Relaxed structures: Ge0.875Sn0.125/Si on Si0.875Sn0.125(110)

Each layer is strained to the substrate's lattice, and an alloy is one quasirandom cell.

Bulk Ge0.875Sn0.125, strained in its (110) plane (28 Ge and 4 Sn atoms), relaxed in r2SCAN+rVV10:
32
Lattice="7.8758 0 0 0 11.138 0 0 0 8.3168" pbc="T T T"
Ge 3.945 0.042 1.07
Ge 7.875 0.02 1.061
Ge 1.986 4.12 1.071
Ge 5.888 4.114 1.061
Ge 3.951 5.544 1.056
Ge 7.862 5.465 1.145
Ge 1.988 9.746 1.06
Ge 5.897 9.813 1.144
Ge 1.986 2.721 3.023
Ge 1.971 8.298 3.026
Ge 3.947 1.387 3.09
Ge 7.865 1.399 3.09
Ge 5.886 2.8 3.11
Ge 3.966 6.938 3.091
Ge 7.843 6.945 3.074
Ge 5.899 8.4 3.1
Ge 7.797 5.571 5.071
Ge 5.893 9.849 5.073
Ge 3.987 0.144 5.172
Ge 7.823 0.123 5.181
Sn 1.98 4.096 5.176
Ge 5.88 4.146 5.179
Ge 3.996 5.65 5.192
Sn 1.981 9.711 5.196
Ge 3.967 1.379 7.309
Ge 7.841 1.369 7.309
Ge 5.907 2.831 7.29
Sn 0.046 6.838 7.299
Ge 3.919 6.873 7.315
Sn 5.845 8.512 7.269
Ge 1.963 2.731 7.377
Ge 2.061 8.357 7.388

A superlattice of the two layers (56 Ge, 64 Si and 8 Sn atoms), relaxed in r2SCAN:
128
Lattice="7.8758 0 0 0 11.138 0 0 0 31.8227" pbc="T T T"
Ge 7.86 0.007 1.033
Ge 1.965 4.179 0.983
Ge 5.905 4.154 1.009
Ge 3.951 5.595 1.034
Ge 7.857 5.598 0.996
Ge 1.963 9.711 1.009
Ge 5.906 9.704 0.977
Ge 3.947 11.131 1.009
Ge 1.974 2.73 2.927
Ge 3.958 1.385 3.015
Ge 7.835 6.952 3.028
Ge 1.968 8.301 3.001
Ge 5.899 8.422 3.042
Ge 7.847 1.396 3.056
Ge 5.89 2.835 3.066
Ge 3.97 6.946 3.088
Ge 7.802 5.559 5.016
Ge 5.887 9.874 5.018
Ge 3.983 0.178 5.127
Sn 1.984 4.074 5.116
Ge 7.822 0.142 5.157
Ge 5.876 4.144 5.154
Ge 3.991 5.648 5.173
Sn 1.983 9.731 5.16
Sn 0.045 6.84 7.244
Sn 5.844 8.522 7.214
Ge 3.966 1.387 7.281
Ge 7.841 1.378 7.29
Ge 1.962 2.742 7.345
Ge 5.907 2.838 7.268
Ge 3.916 6.88 7.288
Ge 2.057 8.368 7.352
Ge 3.951 5.556 9.349
Ge 3.945 0.045 9.359
Ge 7.873 0.026 9.355
Ge 1.984 4.131 9.36
Ge 5.888 4.124 9.355
Ge 7.861 5.481 9.425
Ge 1.985 9.749 9.35
Ge 5.898 9.81 9.424
Ge 1.985 2.735 11.324
Ge 1.972 8.309 11.325
Ge 3.945 1.39 11.385
Ge 7.866 1.403 11.387
Ge 5.885 2.806 11.405
Ge 3.965 6.944 11.387
Ge 7.845 6.95 11.368
Ge 5.901 8.406 11.393
Ge 7.799 5.585 13.376
Ge 5.893 9.844 13.378
Ge 7.823 0.128 13.478
Ge 3.989 0.151 13.473
Sn 1.981 4.099 13.493
Ge 5.881 4.149 13.476
Ge 3.998 5.661 13.488
Sn 1.982 9.711 13.505
Ge 3.977 1.369 15.621
Ge 7.838 1.361 15.612
Ge 5.91 2.857 15.601
Sn 0.04 6.835 15.62
Ge 3.921 6.861 15.624
Sn 5.839 8.538 15.604
Ge 1.966 2.737 15.707
Ge 2.062 8.369 15.712
Si 0.013 -0.001 17.612
Si 3.936 0.027 17.641
Si 5.893 4.157 17.631
Si 3.936 5.508 17.609
Si 1.991 9.786 17.632
Si 1.987 4.134 17.664
Si 0.006 5.425 17.726
Si 5.9 9.873 17.749
Si 0.018 1.41 19.509
Si 3.927 1.408 19.544
Si 5.901 2.741 19.515
Si 0.008 6.965 19.516
Si 3.936 6.968 19.482
Si 1.973 8.338 19.503
Si 5.909 8.324 19.522
Si 1.981 2.762 19.563
Si 1.969 4.202 21.427
Si 5.911 4.187 21.397
Si 0 5.565 21.423
Si 3.943 5.56 21.397
Si 1.968 9.74 21.411
Si 5.912 9.734 21.422
Si 0.001 11.111 21.398
Si 3.941 11.099 21.413
Si 0.001 1.396 23.298
Si 3.94 1.394 23.302
Si 1.971 2.768 23.308
Si 5.908 2.768 23.298
Si 3.942 6.967 23.305
Si 7.875 6.967 23.324
Si 1.969 8.332 23.311
Si 5.909 8.335 23.324
Si 1.97 4.178 25.207
Si 5.907 4.178 25.204
Si 0 5.546 25.212
Si 3.939 5.549 25.204
Si 1.97 9.752 25.205
Si 5.907 9.755 25.212
Si 0.001 11.123 25.204
Si 3.938 11.123 25.207
Si 0 1.399 27.106
Si 3.938 1.398 27.106
Si 1.97 2.764 27.1
Si 5.906 2.766 27.106
Si 3.939 6.966 27.107
Si 7.874 6.966 27.105
Si 1.969 8.335 27.102
Si 5.907 8.338 27.105
Si 1.969 4.184 28.988
Si 5.905 4.182 29.006
Si 0 5.542 28.995
Si 3.936 5.545 29.007
Si 1.968 9.757 28.994
Si 5.906 9.76 28.996
Si 0.001 11.12 29.007
Si 3.935 11.119 29.003
Si 0.003 1.411 30.895
Si 3.931 1.411 30.887
Si 5.904 2.744 30.887
Si 1.967 2.764 30.869
Si 0.001 6.982 30.863
Si 3.934 6.982 30.888
Si 1.966 8.327 30.87
Si 5.906 8.312 30.858
